Relaxed structures: Pca21 ZrO2(110) on P-4m2 AlInAs2(100) [zincblende (110)]

2 cells of ZrO2(110) on 3 of AlInAs2(100), with [1-10] along [011]; the film is strained by +0.0% and −1.5% in the plane and +0.8% along its normal. The learned potential PET-MAD placed the film on the substrate, for up to three pairs of terminations. DFT then relaxed up to 6 Å on each side of the interface, with the rest of the substrate held and the rest of the film rigid, and the same atoms of each slab alone.

The interface (18 Al, 36 As, 18 In, 80 O and 40 Zr atoms), relaxed in r2SCAN+rVV10:
192
Lattice="4.1398 5.8982 0 -8.2796 5.8982 0 0 0 57.6" pbc="T T F"
As -2.072 4.077 7.285
As 2.068 4.076 7.285
As -2.072 9.975 7.285
In -4.142 5.458 7.94
In -0.002 5.458 7.94
In -4.142 11.356 7.94
As 0.001 1.599 9.531
Al -2.068 2.947 9.467
As -4.139 7.498 9.531
As 0.001 7.498 9.531
Al -6.208 8.846 9.467
Al -2.068 8.846 9.467
As -2.066 4.267 11.589
As 2.074 4.267 11.589
In -4.136 5.884 11.627
In 0.004 5.884 11.627
As -2.066 10.165 11.589
In -4.136 11.782 11.627
As 0 1.601 13.672
Al -2.07 2.949 13.672
Al 2.07 2.949 13.672
As -4.14 7.499 13.672
As 0 7.499 13.672
Al -2.07 8.847 13.672
In 0 0 15.742
As -2.07 4.297 15.742
As 2.07 4.297 15.742
In -4.14 5.898 15.742
In 0 5.898 15.742
As -2.07 10.195 15.742
As 0 1.601 17.812
Al -2.07 2.949 17.812
Al 2.07 2.949 17.812
As -4.14 7.499 17.812
As 0 7.499 17.812
Al -2.07 8.847 17.812
In 0 0 19.882
As -2.07 4.297 19.882
As 2.07 4.297 19.882
In -4.14 5.898 19.882
In 0 5.898 19.882
As -2.07 10.195 19.882
As 0 1.601 21.952
Al -2.07 2.949 21.952
Al 2.07 2.949 21.952
As -4.14 7.499 21.952
As 0 7.499 21.952
Al -2.07 8.847 21.952
In 0 0 24.022
As -2.07 4.297 24.022
As 2.07 4.297 24.022
In -4.14 5.898 24.022
In 0 5.898 24.022
As -2.07 10.195 24.022
Al -6.205 8.841 26.044
As 0.012 1.586 26.135
Al -2.079 2.909 26.067
As -4.142 7.475 26.124
As -0.031 7.468 26.142
Al -2.086 8.851 26.067
As 2.086 4.394 27.998
As -2.111 4.211 28.137
As -2.094 10.278 28.107
In -0.075 5.839 28.233
In -4.089 5.896 28.245
In -0.025 0.1 28.328
Al -2.132 8.462 29.694
Al -6.064 8.891 29.963
Al -2.158 2.959 30.261
As 0.084 1.769 30.383
As -0.094 7.331 30.445
As -4.149 7.367 30.43
O 2.47 4.141 31.237
O -2.44 4.099 31.561
O -1.488 9.664 32.817
Zr -3.614 4.376 33.045
Zr 2.647 4.649 33.037
O 2.545 6.738 33.037
Zr -1.432 7.609 32.999
Zr 0.315 1.465 33.123
O -3.643 11.173 33.137
O 0.648 3.508 33.304
O -3.315 6.427 33.346
O 0.439 8.193 33.388
O -6.399 7.069 34.506
O -2.303 4.108 34.656
O -0.632 6.374 34.696
O -2.407 8.246 34.727
O -4.718 9.336 34.651
Zr -2.568 10.31 34.661
O 1.656 5.209 34.825
Zr 1.547 7.274 34.843
Zr -4.389 7.24 34.908
Zr -0.284 4.293 34.965
O -4.787 5.057 35.147
O -0.619 2.093 35.159
O -3.774 11.392 36
O 0.358 8.425 36.108
Zr 2.793 4.374 36.497
Zr -1.386 7.374 36.514
Zr 0.813 1.474 36.636
Zr -3.328 4.434 36.614
O 0.764 3.673 36.719
O -3.388 6.644 36.678
O -5.489 8.025 36.82
O -1.348 5.094 36.866
O 2 6.353 36.877
O -2.208 9.304 36.867
O -0.429 1.981 38.296
O -4.569 4.93 38.296
O -0.464 7.365 38.328
O -4.603 10.314 38.328
O -2.581 3.355 38.416
O -6.721 6.304 38.416
Zr -0.492 4.103 38.537
Zr -4.632 7.052 38.537
Zr 1.651 7.147 38.665
Zr -2.489 10.096 38.665
O 1.109 5.156 39.194
O -3.031 8.105 39.194
O -1.805 5.42 39.64
O -5.945 8.369 39.64
Zr 0.647 1.289 40.166
Zr -3.493 4.238 40.166
Zr 2.775 4.34 40.296
Zr -1.364 7.289 40.296
O 2.779 6.573 40.421
O -1.361 9.522 40.421
O -0.261 3.225 40.507
O -4.4 6.174 40.507
O 0.645 7.942 40.541
O -3.495 10.891 40.541
O -2.617 4.297 42.007
O 1.557 4.812 41.976
O -6.756 7.246 42.007
O -2.583 7.761 41.976
O -0.594 6.186 42.096
O -4.734 9.135 42.096
Zr 1.495 6.933 42.217
Zr -2.645 9.883 42.217
Zr -0.502 4.08 42.345
Zr -4.642 7.029 42.345
O -1.044 2.088 42.874
O -5.184 5.037 42.874
O 0.182 8.251 43.32
O -3.958 11.2 43.32
Zr 2.634 4.12 43.846
Zr -1.506 7.069 43.846
Zr 0.622 1.272 43.976
Zr -3.518 4.221 43.976
O 0.626 3.505 44.101
O -3.514 6.454 44.101
O -1.508 4.874 44.221
O 1.726 6.056 44.187
O -5.648 7.823 44.221
O -2.413 9.005 44.187
O -0.599 1.747 45.648
O -4.739 4.696 45.648
O -0.634 7.132 45.694
O -4.774 10.081 45.694
O -2.744 3.115 45.758
O -6.884 6.064 45.758
Zr -0.661 3.882 45.859
Zr -4.801 6.832 45.859
Zr 1.443 6.891 45.998
Zr -2.697 9.84 45.998
O 0.899 4.922 46.598
O -3.241 7.871 46.598
O -1.997 5.221 46.948
O -6.137 8.171 46.948
Zr 0.493 1.057 47.498
Zr -3.647 4.006 47.498
O -0.532 2.976 47.832
Zr 2.577 4.055 47.813
O -4.672 5.926 47.832
O 2.612 6.298 47.776
Zr -1.563 7.004 47.813
O -1.528 9.247 47.776
O 0.487 7.742 47.917
O -3.653 10.691 47.917
O -2.795 4.229 49.276
O -6.935 7.178 49.276
O 1.356 4.559 49.443
Zr 1.343 6.608 49.393
O -2.784 7.508 49.443
Zr -2.797 9.557 49.393
Zr -0.886 3.813 49.545
O -0.653 6.005 49.461
Zr -5.026 6.762 49.545
O -4.793 8.954 49.461
O -1.605 2.023 50.333
O -5.744 4.972 50.333

The strained slab of Pca21 ZrO2(110) alone (80 O and 40 Zr atoms), relaxed in r2SCAN+rVV10:
120
Lattice="4.1398 5.8982 0 -8.2796 5.8982 0 0 0 32" pbc="T T F"
O -1.963 6.004 6.92
O -6.103 8.953 6.92
Zr 0.753 1.779 7.702
Zr -3.387 4.729 7.702
O 2.911 6.718 7.794
O 0.801 8.245 7.828
O -1.229 9.668 7.794
O -3.339 11.194 7.828
Zr 3.008 4.633 7.856
Zr -1.132 7.582 7.856
O -0.293 3.431 8.001
O -4.433 6.38 8.001
O 1.669 5.062 9.343
O -2.47 8.011 9.343
O -2.495 4.672 9.427
Zr 1.677 7.251 9.447
O -6.635 7.621 9.427
Zr -2.463 10.201 9.447
O -0.418 6.471 9.475
O -4.558 9.42 9.475
Zr -0.359 4.338 9.762
Zr -4.499 7.287 9.762
O -0.948 2.371 10.324
O -5.088 5.32 10.324
O 0.298 8.565 10.65
O -3.841 11.514 10.65
Zr 2.783 4.434 11.257
Zr -1.357 7.383 11.257
Zr 0.748 1.541 11.395
Zr -3.392 4.49 11.395
O 0.781 3.77 11.504
O -3.358 6.719 11.504
O -1.363 5.143 11.615
O 1.859 6.326 11.569
O -5.503 8.092 11.615
O -2.281 9.275 11.569
O -0.454 2.011 13.042
O -4.594 4.96 13.042
O -0.488 7.395 13.073
O -4.628 10.344 13.073
O -2.605 3.385 13.162
O -6.745 6.334 13.162
Zr -0.516 4.133 13.283
Zr -4.656 7.082 13.283
Zr 1.626 7.177 13.411
Zr -2.513 10.126 13.411
O 1.085 5.186 13.94
O -3.055 8.135 13.94
O -1.829 5.45 14.386
O -5.969 8.399 14.386
Zr 0.623 1.319 14.912
Zr -3.517 4.268 14.912
Zr 2.751 4.37 15.042
Zr -1.389 7.319 15.042
O 2.754 6.603 15.166
O -1.385 9.552 15.166
O -0.285 3.255 15.253
O -4.425 6.204 15.253
O 0.621 7.972 15.287
O -3.519 10.921 15.287
O 1.533 4.842 16.722
O -2.607 7.791 16.722
O -2.641 4.327 16.753
O -0.618 6.216 16.841
O -6.781 7.276 16.753
O -4.758 9.165 16.841
Zr 1.47 6.963 16.962
Zr -2.669 9.912 16.962
Zr -0.527 4.11 17.091
Zr -4.667 7.059 17.091
O -1.069 2.118 17.619
O -5.208 5.067 17.619
O 0.158 8.281 18.066
O -3.982 11.23 18.066
Zr 2.61 4.15 18.592
Zr -1.53 7.099 18.592
Zr 0.598 1.302 18.721
Zr -3.542 4.251 18.721
O 0.601 3.535 18.846
O -3.538 6.484 18.846
O 1.702 6.086 18.933
O -2.438 9.035 18.933
O -1.532 4.904 18.966
O -5.672 7.853 18.966
O -0.623 1.777 20.394
O -4.763 4.726 20.394
O -0.659 7.162 20.439
O -4.798 10.111 20.439
O -2.768 3.145 20.504
O -6.908 6.094 20.504
Zr -0.685 3.912 20.604
Zr -4.825 6.862 20.604
Zr 1.418 6.921 20.743
Zr -2.722 9.87 20.743
O 0.874 4.952 21.344
O -3.266 7.901 21.344
O -2.021 5.251 21.693
O -6.161 8.2 21.693
Zr 0.469 1.087 22.244
Zr -3.671 4.036 22.244
O 2.588 6.328 22.522
O -1.552 9.277 22.522
O -0.557 3.006 22.578
Zr 2.552 4.085 22.559
O -4.696 5.956 22.578
Zr -1.588 7.034 22.559
O 0.463 7.772 22.663
O -3.677 10.721 22.663
O -2.82 4.259 24.022
O -6.96 7.208 24.022
Zr 1.318 6.638 24.139
Zr -2.822 9.587 24.139
O 1.331 4.588 24.189
O -0.677 6.035 24.207
O -2.809 7.538 24.189
O -4.817 8.984 24.207
Zr -0.91 3.843 24.291
Zr -5.05 6.792 24.291
O -1.629 2.053 25.079
O -5.769 5.002 25.079

The interface (18 Al, 36 As, 18 In, 80 O and 40 Zr atoms), relaxed in r2SCAN+rVV10:
192
Lattice="4.1398 5.8982 0 -8.2796 5.8982 0 0 0 56" pbc="T T F"
As -2.072 4.077 7.018
As 2.068 4.076 7.018
As -2.072 9.975 7.018
In -4.142 5.458 7.672
In -0.002 5.458 7.672
In -4.142 11.356 7.672
Al -2.068 2.947 9.199
Al -6.208 8.846 9.199
Al -2.068 8.846 9.199
As 0.001 1.599 9.264
As -4.139 7.498 9.264
As 0.001 7.498 9.264
As -2.066 4.267 11.321
As 2.074 4.267 11.321
As -2.066 10.165 11.321
In -4.136 5.884 11.36
In 0.004 5.884 11.36
In -4.136 11.782 11.36
As 0 1.601 13.405
Al -2.07 2.949 13.405
Al 2.07 2.949 13.405
As -4.14 7.499 13.405
As 0 7.499 13.405
Al -2.07 8.847 13.405
In 0 0 15.475
As -2.07 4.297 15.475
As 2.07 4.297 15.475
In -4.14 5.898 15.475
In 0 5.898 15.475
As -2.07 10.195 15.475
As 0 1.601 17.544
Al -2.07 2.949 17.544
Al 2.07 2.949 17.544
As -4.14 7.499 17.544
As 0 7.499 17.544
Al -2.07 8.847 17.544
In 0 0 19.614
As -2.07 4.297 19.614
As 2.07 4.297 19.614
In -4.14 5.898 19.614
In 0 5.898 19.614
As -2.07 10.195 19.614
As 0 1.601 21.684
Al -2.07 2.949 21.684
Al 2.07 2.949 21.684
As -4.14 7.499 21.684
As 0 7.499 21.684
Al -2.07 8.847 21.684
In 0 0 23.754
As -2.07 4.297 23.754
As 2.07 4.297 23.754
In -4.14 5.898 23.754
In 0 5.898 23.754
As -2.07 10.195 23.754
Al -6.215 8.795 25.743
As -0.036 1.616 25.787
As 0.023 7.49 25.834
Al -2.03 8.841 25.848
Al -2.094 3.039 25.918
As -4.117 7.489 25.857
As 1.975 4.358 27.721
In -4.093 11.614 27.665
In -4.024 5.874 27.949
In -0.216 5.873 27.882
As -1.966 10.169 27.948
As -2.101 4.109 28.149
Al -6.101 8.376 29.167
As 0.219 1.215 29.825
As -4.091 7.538 30.137
Al -2.073 8.89 30.107
As -0.212 7.219 30.159
Al -1.853 2.025 30.799
O -2.027 3.55 31.786
O -1.857 9.379 31.836
O 2.28 6.637 32.078
Zr -1.978 5.974 32.297
O -6.066 6.729 32.263
O -3.86 5.152 32.439
O 0.233 2.339 32.48
Zr -4.028 3.124 32.469
Zr -8.061 6.159 32.517
Zr -6.066 8.77 32.47
O -4.425 10.025 32.705
O -0.418 7.071 33.1
O -3.171 7.31 33.324
O 1.015 4.399 33.358
Zr -4.94 6.046 33.899
Zr -0.81 3.181 33.968
Zr 1.311 6.258 34.005
Zr -2.901 9.182 33.994
O -2.811 2.611 34.228
O -1.622 5.093 34.169
O -0.809 0.939 34.343
O -5.049 3.827 34.264
O -6.954 5.481 34.269
O -5.582 8.124 34.313
O 0.134 3.205 35.748
O -4.008 6.108 35.744
O 0.135 6.682 35.747
O -3.997 9.645 35.736
O 2.122 5.111 35.883
O -2.042 8.044 35.874
Zr -8.207 5.865 36
Zr 0.046 8.799 35.974
Zr -1.925 5.954 36.093
Zr -6.045 8.937 36.154
O -2.441 3.956 36.599
O -6.584 6.931 36.62
O -1.235 1.285 37.076
O -5.375 4.234 37.076
Zr 1.217 6.001 37.603
Zr -2.923 8.95 37.603
Zr -0.795 3.154 37.732
Zr -4.934 6.103 37.732
O -0.791 5.387 37.857
O 0.309 7.937 37.944
O -4.931 8.336 37.857
O -3.83 10.887 37.944
O 1.215 3.806 37.977
O -2.925 6.756 37.977
O -2.013 3.626 39.412
O 2.093 6.06 39.443
O -6.152 6.575 39.412
O -2.047 9.009 39.443
O -0.024 2.051 39.532
O -4.164 5 39.532
Zr -2.075 5.747 39.653
Zr -6.215 8.697 39.653
Zr 0.068 8.792 39.781
Zr -4.072 11.741 39.781
O -0.474 6.8 40.31
O -4.614 9.75 40.31
O 0.752 4.116 40.756
O -3.388 7.065 40.756
Zr -0.936 2.934 41.282
Zr -5.076 5.883 41.282
Zr 1.192 5.984 41.412
Zr -2.948 8.933 41.412
O -2.944 2.319 41.537
O -7.084 5.268 41.537
O -1.844 4.87 41.623
O -5.984 7.819 41.623
O -0.938 0.739 41.657
O -5.078 3.688 41.657
O -0.06 2.993 43.123
O -4.2 5.942 43.123
O -0.026 6.456 43.092
O -4.166 9.405 43.092
O 1.963 4.881 43.212
O -2.177 7.83 43.212
Zr -0.088 8.578 43.332
Zr -4.228 11.527 43.332
Zr -2.086 5.724 43.461
Zr -6.225 8.674 43.461
O -2.627 3.733 43.99
O -6.767 6.682 43.99
O -1.402 1.04 44.434
O -5.542 3.99 44.434
Zr 1.016 5.761 44.904
Zr -3.124 8.71 44.904
Zr -0.93 2.923 45.049
Zr -5.069 5.872 45.049
O -0.964 5.14 45.197
O -5.104 8.089 45.197
O 0.17 7.71 45.3
O -3.97 10.659 45.3
O 1.055 3.587 45.355
O -3.084 6.536 45.355
O -2.159 3.361 46.748
O -6.299 6.31 46.748
O 1.945 5.732 46.757
O -2.195 8.681 46.757
O -0.157 1.845 46.857
O -4.297 4.794 46.857
Zr -2.223 5.483 47.157
Zr -6.363 8.432 47.157
Zr -0.072 8.579 47.182
Zr -4.212 11.528 47.182
O -0.561 6.545 47.572
O -4.701 9.494 47.572
Zr -1.171 2.713 48.501
O 0.75 3.784 48.453
Zr -5.311 5.662 48.501
Zr 1.121 5.834 48.541
O -3.39 6.733 48.453
Zr -3.019 8.783 48.541
O 1.046 7.938 48.788
O -3.094 10.887 48.788
O -1.777 4.55 48.938
O -5.917 7.499 48.938
O 2.993 6.433 48.987
O -1.146 9.382 48.987

The strained slab of Pca21 ZrO2(110) alone (80 O and 40 Zr atoms), relaxed in r2SCAN+rVV10:
120
Lattice="4.1398 5.8982 0 -8.2796 5.8982 0 0 0 30.24" pbc="T T F"
O -1.882 3.901 6.669
O 2.414 6.11 6.718
O -6.022 6.85 6.669
O -1.726 9.059 6.718
O 0.183 2.288 6.868
O -3.956 5.237 6.868
Zr -3.941 3.196 7.145
Zr -1.95 5.875 7.101
Zr -8.081 6.144 7.145
Zr -6.09 8.824 7.101
O -0.157 6.92 7.203
O -4.297 9.869 7.203
O 0.971 4.28 8.069
O -3.169 7.229 8.069
Zr -0.783 3.143 8.464
Zr -4.923 6.092 8.465
Zr 1.387 6.213 8.494
Zr -2.753 9.162 8.495
O -2.791 2.518 8.791
O -6.931 5.467 8.792
O -0.741 0.967 8.907
O -4.881 3.916 8.907
O -1.575 5.128 8.889
O -5.715 8.077 8.889
O 0.111 3.202 10.349
O -4.029 6.151 10.349
O 0.133 6.682 10.299
O -4.007 9.632 10.299
O 2.139 5.124 10.459
O -2.001 8.073 10.458
Zr 0.085 8.783 10.596
Zr -4.054 11.732 10.596
Zr -1.923 5.992 10.741
Zr -6.063 8.942 10.741
O -2.45 3.971 11.213
O -6.59 6.92 11.213
O -1.231 1.285 11.661
O -5.371 4.234 11.661
Zr 1.221 6.001 12.188
Zr -2.919 8.95 12.188
Zr -0.791 3.154 12.317
Zr -4.93 6.103 12.317
O -0.787 5.386 12.442
O -4.927 8.335 12.442
O 0.313 7.937 12.529
O -3.826 10.886 12.529
O 1.219 3.806 12.562
O -2.921 6.755 12.562
O -2.009 3.626 13.997
O 2.097 6.06 14.029
O -6.148 6.575 13.997
O -2.043 9.009 14.029
O -0.02 2.05 14.117
O -4.16 5 14.117
Zr -2.071 5.747 14.238
Zr -6.211 8.696 14.238
Zr 0.072 8.792 14.366
Zr -4.068 11.741 14.366
O -0.47 6.8 14.895
O -4.61 9.749 14.895
O 0.756 4.115 15.341
O -3.384 7.064 15.341
Zr -0.932 2.934 15.868
Zr -5.072 5.883 15.868
Zr 1.196 5.984 15.997
Zr -2.944 8.933 15.997
O -2.94 2.319 16.122
O -7.08 5.268 16.122
O -0.934 0.739 16.242
O -5.074 3.688 16.242
O -1.839 4.87 16.209
O -5.979 7.819 16.209
O -0.056 2.992 17.708
O -4.196 5.941 17.708
O -0.022 6.456 17.677
O -4.162 9.405 17.677
O 1.967 4.881 17.797
O -2.173 7.83 17.797
Zr -0.084 8.578 17.918
Zr -4.224 11.527 17.918
Zr -2.081 5.724 18.046
Zr -6.221 8.673 18.046
O -2.623 3.733 18.575
O -6.763 6.682 18.575
O -1.397 1.04 19.019
O -5.537 3.989 19.019
Zr 1.02 5.761 19.489
Zr -3.12 8.71 19.489
Zr -0.925 2.923 19.634
Zr -5.065 5.872 19.634
O -0.96 5.139 19.782
O -5.1 8.088 19.782
O 1.059 3.587 19.94
O -3.08 6.536 19.94
O 0.174 7.709 19.885
O -3.966 10.658 19.885
O -2.155 3.36 21.333
O 1.949 5.731 21.343
O -6.295 6.309 21.333
O -2.191 8.681 21.343
O -0.153 1.844 21.442
O -4.292 4.794 21.442
Zr -2.219 5.483 21.742
Zr -6.359 8.432 21.742
Zr -0.068 8.579 21.768
Zr -4.208 11.528 21.768
O -0.557 6.545 22.157
O -4.697 9.494 22.157
O 0.754 3.783 23.039
O -3.386 6.733 23.039
Zr -1.167 2.713 23.086
Zr -5.307 5.662 23.086
Zr 1.125 5.833 23.127
Zr -3.015 8.783 23.127
O 1.05 7.938 23.374
O -3.089 10.887 23.374
O -1.773 4.55 23.523
O -5.913 7.499 23.523
O 2.998 6.432 23.573
O -1.142 9.382 23.573

The interface (18 Al, 36 As, 18 In, 80 O and 40 Zr atoms), relaxed in r2SCAN+rVV10:
192
Lattice="4.1398 5.8982 0 -8.2796 5.8982 0 0 0 56" pbc="T T F"
As -0.004 1.471 6.823
As -4.144 7.369 6.823
As -0.004 7.369 6.823
Al -2.074 2.555 7.566
Al -6.213 8.454 7.566
Al -2.074 8.454 7.566
In 0.002 0.035 9.055
In -4.138 5.933 9.055
In 0.002 5.933 9.055
As -2.07 4.321 9.233
As 2.07 4.321 9.233
As -2.069 10.219 9.233
As 0 1.577 11.22
As -4.14 7.475 11.22
As 0 7.475 11.22
Al -2.07 2.933 11.275
Al -6.21 8.831 11.275
Al -2.07 8.831 11.275
In 0 0 13.318
As -2.07 4.297 13.318
As 2.07 4.297 13.318
In -4.14 5.898 13.318
In 0 5.898 13.318
As -2.07 10.195 13.318
As 0 1.601 15.388
Al -2.07 2.949 15.388
Al 2.07 2.949 15.388
As -4.14 7.499 15.388
As 0 7.499 15.388
Al -2.07 8.847 15.388
In 0 0 17.458
As -2.07 4.297 17.458
As 2.07 4.297 17.458
In -4.14 5.898 17.458
In 0 5.898 17.458
As -2.07 10.195 17.458
As 0 1.601 19.528
Al -2.07 2.949 19.528
Al 2.07 2.949 19.528
As -4.14 7.499 19.528
As 0 7.499 19.528
Al -2.07 8.847 19.528
In 0 0 21.598
As -2.07 4.297 21.598
As 2.07 4.297 21.598
In -4.14 5.898 21.598
In 0 5.898 21.598
As -2.07 10.195 21.598
As 0 1.601 23.668
Al -2.07 2.949 23.668
Al 2.07 2.949 23.668
As -4.14 7.499 23.668
As 0 7.499 23.668
Al -2.07 8.847 23.668
As -2.049 4.305 25.742
As 2.043 4.287 25.714
In -4.137 5.878 25.706
In 4.107 5.894 25.738
As -2.086 10.192 25.732
In 0.011 5.94 25.786
As -0.052 1.539 27.838
Al 1.966 2.935 27.772
As -4.17 7.546 27.765
Al -2.064 8.83 27.793
Al -2.013 3.038 27.873
As 0.048 7.566 27.881
In -4.095 5.508 29.314
In 0.025 5.776 29.785
In -4.183 11.586 29.8
As 2.002 4.068 29.882
As -2.069 10.075 29.872
As -2.017 4.202 30.07
O -0.132 0.991 31.51
O 0.458 5.936 32.1
O -3.816 3.533 32.402
O -3.774 8.764 32.352
Zr 0.547 3.735 32.505
O -1.665 7.418 32.467
Zr -1.621 9.478 32.645
O 2.471 4.609 32.724
Zr 2.44 6.646 32.654
Zr -3.654 6.794 32.699
O -5.481 5.769 32.771
O -1.219 2.827 33.046
O 1.695 2.414 33.506
O -2.477 5.474 33.744
Zr -0.65 6.552 34.046
Zr -4.74 9.564 34.085
Zr -2.821 3.507 34.184
Zr -6.738 6.479 34.308
O 0.18 4.623 34.396
O 3.67 6.039 34.356
O 1.346 7.177 34.435
O -2.746 10.166 34.39
O -4.175 7.487 34.523
O -0.702 8.707 34.545
O -1.522 3.027 35.928
O -5.674 9.548 35.914
O -5.673 5.936 35.962
O -1.515 6.512 35.967
O 0.664 1.681 36.093
O -3.545 4.58 36.083
Zr 2.687 6.831 36.157
Zr -1.478 9.715 36.203
Zr 0.513 3.791 36.279
Zr -3.585 6.659 36.347
O 1.065 5.766 36.815
O -3.114 8.687 36.791
O -0.158 8.428 37.272
O -4.298 11.377 37.272
Zr -2.61 3.712 37.799
Zr -6.75 6.661 37.799
Zr -0.598 6.559 37.928
Zr -4.738 9.509 37.928
O -1.702 1.776 38.14
O -0.602 4.327 38.053
O -5.842 4.725 38.14
O -4.742 7.276 38.053
O 1.532 2.958 38.173
O -2.608 5.907 38.173
O -3.486 3.653 39.64
O 0.62 6.087 39.608
O -7.626 6.602 39.64
O -3.52 9.037 39.608
O 2.771 4.713 39.728
O -1.369 7.663 39.728
Zr 0.682 3.966 39.849
Zr -3.458 6.915 39.849
Zr 2.679 6.819 39.977
Zr -1.461 9.768 39.977
O -0.919 2.913 40.506
O -5.059 5.862 40.506
O -2.145 5.598 40.952
O -6.285 8.547 40.952
Zr -0.457 6.779 41.479
Zr -4.597 9.728 41.479
Zr -2.585 3.729 41.608
Zr -6.725 6.678 41.608
O 1.551 7.394 41.733
O -2.589 10.343 41.733
O 0.451 4.843 41.819
O -3.689 7.792 41.819
O 3.685 6.025 41.853
O -0.455 8.974 41.853
O -1.367 3.257 43.288
O -5.507 6.206 43.288
O -1.333 6.721 43.319
O -5.473 9.67 43.319
O 0.784 1.883 43.408
O -3.356 4.832 43.408
Zr -1.305 1.135 43.529
Zr -5.445 4.084 43.529
Zr 0.692 3.989 43.657
Zr -3.447 6.938 43.657
O 1.234 5.98 44.186
O -2.905 8.929 44.186
O 0.009 8.673 44.63
O -4.131 11.622 44.63
Zr -2.409 3.952 45.1
Zr -6.549 6.901 45.1
Zr -0.464 6.79 45.245
Zr -4.603 9.739 45.245
O -0.429 4.573 45.393
O -4.569 7.523 45.393
O -1.563 2.004 45.496
O -5.702 4.953 45.496
O 1.691 3.177 45.551
O -2.448 6.126 45.551
O 0.766 6.353 46.944
O -3.374 9.302 46.944
O -3.338 3.982 46.954
O -7.478 6.931 46.954
O 2.903 4.919 47.053
O -1.236 7.868 47.053
Zr -1.321 1.134 47.379
Zr -5.46 4.083 47.379
Zr 0.83 4.23 47.353
Zr -3.31 7.179 47.353
O -0.832 3.168 47.768
O -4.971 6.117 47.768
O 1.997 2.98 48.65
O -2.143 5.929 48.65
Zr -2.514 3.88 48.738
Zr -6.654 6.829 48.738
Zr -0.222 7 48.697
Zr -4.362 9.949 48.697
O -2.439 1.775 48.984
O -6.579 4.724 48.984
O 0.384 5.163 49.134
O -3.756 8.112 49.134
O -0.247 0.331 49.183
O -4.386 3.28 49.183
